Relaxed structures: Pmmn Ag3Sn(100) on P6/mmm LaCu2(10-11)

3 cells of Ag3Sn(100) on 4 of LaCu2(10-11), with [010] along [11-2-3]; the film is strained by +3.2% and −4.9% in the plane and +1.4% along its normal. The learned potential PET-MAD placed the film on the substrate, for up to three pairs of terminations. DFT then relaxed up to 6 Å on each side of the interface, with the rest of the substrate held and the rest of the film rigid, and the same atoms of each slab alone.

The strained slab of Pmmn Ag3Sn(100) alone (45 Ag and 15 Sn atoms), relaxed in r2SCAN+rVV10:
60
Lattice="-2.1417 5.3449 0 -14.9916 -5.3449 0 0 0 24" pbc="T T F"
Sn -15.312 -1.534 7.069
Sn -10.316 0.249 7.069
Sn -5.317 2.029 7.069
Ag -14.305 -4.226 7.158
Ag -9.309 -2.443 7.159
Ag -12.277 -1.99 7.216
Ag -4.312 -0.663 7.157
Ag -7.279 -0.209 7.216
Ag -13.355 0.684 7.202
Ag -2.282 1.571 7.216
Ag -8.357 2.463 7.201
Ag -3.358 4.244 7.201
Sn -12.65 -3.695 9.615
Ag -15.671 -3.223 9.587
Sn -7.652 -1.913 9.615
Ag -10.673 -1.442 9.588
Ag -13.688 -1.01 9.598
Ag -16.745 -0.596 9.576
Sn -2.655 -0.132 9.614
Ag -5.675 0.34 9.587
Ag -8.691 0.771 9.597
Ag -11.747 1.185 9.575
Ag -3.693 2.553 9.598
Ag -6.751 2.966 9.575
Ag -14.306 -4.244 12.002
Ag -9.309 -2.462 12.002
Ag -12.285 -2.009 12.002
Sn -15.331 -1.549 12.002
Ag -4.312 -0.681 12.002
Ag -7.287 -0.228 12.002
Sn -10.334 0.233 12.002
Ag -13.347 0.668 12.002
Ag -2.29 1.554 12.002
Sn -5.337 2.014 12.002
Ag -8.35 2.45 12.002
Ag -3.353 4.231 12.002
Sn -12.609 -3.698 14.407
Ag -15.656 -3.203 14.433
Sn -7.612 -1.917 14.407
Ag -10.659 -1.421 14.433
Ag -13.69 -1.027 14.429
Ag -16.72 -0.585 14.441
Sn -2.615 -0.135 14.407
Ag -5.661 0.36 14.433
Ag -8.693 0.755 14.429
Ag -11.722 1.196 14.441
Ag -3.696 2.536 14.429
Ag -6.725 2.978 14.441
Ag -14.309 -4.229 16.843
Ag -9.312 -2.448 16.843
Ag -12.28 -2.001 16.784
Ag -4.315 -0.666 16.843
Ag -7.283 -0.22 16.784
Ag -13.348 0.658 16.797
Ag -2.286 1.562 16.784
Ag -8.351 2.439 16.797
Ag -3.354 4.221 16.797
Sn -15.346 -1.548 17.059
Sn -10.349 0.233 17.059
Sn -5.351 2.015 17.059
